Relaxed structures: Zr2BTe

In Zr2BTe, every B atom was replaced by C or N. Each began in the structure of Zr2BTe, and the atoms and the lattice relaxed within its symmetry.

Zr2BTe (P63/mmc), relaxed in LDA (VASP):
{"group": "P6_3/mmc", "cell": {"a": 3.587, "c": 13.209}, "sites": [["B", "2a", 0, 0, 0], ["Te", "2c", "1/3", "2/3", 0.25], ["Zr", "4f", "1/3", "2/3", 0.5943]]}

Zr2BTe (P63/mmc), relaxed in TM (VASP):
{"group": "P6_3/mmc", "cell": {"a": 3.616, "c": 13.348}, "sites": [["B", "2a", 0, 0, 0], ["Te", "2c", "1/3", "2/3", 0.25], ["Zr", "4f", "1/3", "2/3", 0.5939]]}

Zr2CTe (P63/mmc), relaxed in r2SCAN+SOC (our DFT code):
{"group": "P6_3/mmc", "cell": {"a": 3.562, "c": 13.281}, "sites": [["C", "2a", 0, 0, 0], ["Te", "2c", "1/3", "2/3", 0.25], ["Zr", "4f", "1/3", "2/3", 0.5884]]}

Zr2CTe (P63/mmc), relaxed in HSE06 (our DFT code):
{"group": "P6_3/mmc", "cell": {"a": 3.535, "c": 13.221}, "sites": [["C", "2a", 0, 0, 0], ["Te", "2c", "1/3", "2/3", 0.25], ["Zr", "4f", "1/3", "2/3", 0.5888]]}

Zr2NTe (P63/mmc), relaxed in PBEsol (our DFT code):
{"group": "P6_3/mmc", "cell": {"a": 3.494, "c": 12.967}, "sites": [["N", "2a", 0, 0, 0], ["Te", "2c", "1/3", "2/3", 0.25], ["Zr", "4f", "1/3", "2/3", 0.5849]]}

Zr2NTe (P63/mmc), relaxed in LDA (VASP):
{"group": "P6_3/mmc", "cell": {"a": 3.478, "c": 12.89}, "sites": [["N", "2a", 0, 0, 0], ["Te", "2c", "1/3", "2/3", 0.25], ["Zr", "4f", "1/3", "2/3", 0.5848]]}

Zr2NTe (P63/mmc), relaxed in TM (VASP):
{"group": "P6_3/mmc", "cell": {"a": 3.51, "c": 13.03}, "sites": [["N", "2a", 0, 0, 0], ["Te", "2c", "1/3", "2/3", 0.25], ["Zr", "4f", "1/3", "2/3", 0.5854]]}

Zr2NTe (P63/mmc), relaxed in r2SCAN+SOC (our DFT code):
{"group": "P6_3/mmc", "cell": {"a": 3.55, "c": 12.994}, "sites": [["N", "2a", 0, 0, 0], ["Te", "2c", "1/3", "2/3", 0.25], ["Zr", "4f", "1/3", "2/3", 0.5843]]}

Zr2NTe (P63/mmc), relaxed in HSE06 (our DFT code):
{"group": "P6_3/mmc", "cell": {"a": 3.519, "c": 12.959}, "sites": [["N", "2a", 0, 0, 0], ["Te", "2c", "1/3", "2/3", 0.25], ["Zr", "4f", "1/3", "2/3", 0.5847]]}

Zr2CTe (P63/mmc), held on the lattice of Zr2BTe, relaxed in r2SCAN (our DFT code):
{"group": "P6_3/mmc", "cell": {"a": 3.662, "c": 13.376}, "sites": [["C", "2a", 0, 0, 0], ["Te", "2c", "1/3", "2/3", 0.25], ["Zr", "4f", "1/3", "2/3", 0.5874]]}

Zr2CTe (P63/mmc), held on the lattice of Zr2BTe, relaxed in PBEsol (our DFT code):
{"group": "P6_3/mmc", "cell": {"a": 3.607, "c": 13.283}, "sites": [["C", "2a", 0, 0, 0], ["Te", "2c", "1/3", "2/3", 0.25], ["Zr", "4f", "1/3", "2/3", 0.5879]]}

Zr2CTe (P63/mmc), held on the lattice of Zr2BTe, relaxed in r2SCAN+SOC (our DFT code):
{"group": "P6_3/mmc", "cell": {"a": 3.661, "c": 13.38}, "sites": [["C", "2a", 0, 0, 0], ["Te", "2c", "1/3", "2/3", 0.25], ["Zr", "4f", "1/3", "2/3", 0.5874]]}

Zr2CTe (P63/mmc), held on the lattice of Zr2BTe, relaxed in HSE06 (our DFT code):
{"group": "P6_3/mmc", "cell": {"a": 3.639, "c": 13.306}, "sites": [["C", "2a", 0, 0, 0], ["Te", "2c", "1/3", "2/3", 0.25], ["Zr", "4f", "1/3", "2/3", 0.5878]]}
